Relaxed crystal structures

ZrBrCl (P-3m1), relaxed in r2SCAN+rVV10:
{"group": "P-3m1", "cell": {"a": 3.465, "c": 13.362}, "sites": [["Zr", "2d", "1/3", "2/3", 0.2397], ["Cl", "2d", "2/3", "1/3", 0.1135], ["Br", "2d", "2/3", "1/3", 0.3784]]}

ZrBrCl (P-6m2), relaxed in r2SCAN+rVV10:
{"group": "P-6m2", "cell": {"a": 3.463, "c": 13.377}, "sites": [["Zr", "1c", "1/3", "2/3", 0], ["Zr", "1f", "2/3", "1/3", 0.5], ["Cl", "2i", "2/3", "1/3", 0.1258], ["Br", "2h", "1/3", "2/3", 0.3611]]}

ZrBrCl (P-3m1), relaxed in r2SCAN+rVV10:
{"group": "P-3m1", "cell": {"a": 3.463, "c": 26.749}, "sites": [["Zr", "2d", "1/3", "2/3", 0.1197], ["Zr", "2d", "2/3", "1/3", 0.3698], ["Cl", "2d", "2/3", "1/3", 0.0568], ["Cl", "2d", "2/3", "1/3", 0.1826], ["Br", "2d", "1/3", "2/3", 0.3003], ["Br", "2d", "1/3", "2/3", 0.4393]]}

ZrIBr (P-6m2), relaxed in r2SCAN+rVV10:
{"group": "P-6m2", "cell": {"a": 3.673, "c": 14.301}, "sites": [["Zr", "1c", "1/3", "2/3", 0], ["Zr", "1f", "2/3", "1/3", 0.5], ["I", "2i", "2/3", "1/3", 0.1393], ["Br", "2h", "1/3", "2/3", 0.3758]]}

ZrBrCl (Pm), relaxed in r2SCAN+rVV10:
{"group": "Pm", "cell": {"a": 5.983, "b": 3.465, "c": 7.012, "beta": 104.95}, "sites": [["Zr", "1a", 0, 0, 0], ["Zr", "1b", 0.5, 0.5, 0.0005], ["Cl", "1a", 0.4078, 0, 0.2476], ["Br", "1b", 0.9173, 0.5, 0.2759], ["Br", "1a", 0.2517, 0, 0.7246], ["Cl", "1b", 0.7573, 0.5, 0.7529]]}

ZrBrCl (R3m), relaxed in r2SCAN+rVV10:
{"group": "R3m", "cell": {"a": 3.465, "c": 80.059}, "sites": [["Zr", "3a", 0, 0, 0], ["Zr", "3a", 0, 0, 0.7463], ["Zr", "3a", 0, 0, 0.4964], ["Zr", "3a", 0, 0, 0.2501], ["Cl", "3a", 0, 0, 0.3543], ["Cl", "3a", 0, 0, 0.3123], ["Cl", "3a", 0, 0, 0.1007], ["Cl", "3a", 0, 0, 0.0586], ["Br", "3a", 0, 0, 0.853], ["Br", "3a", 0, 0, 0.8065], ["Br", "3a", 0, 0, 0.6066], ["Br", "3a", 0, 0, 0.5602]]}
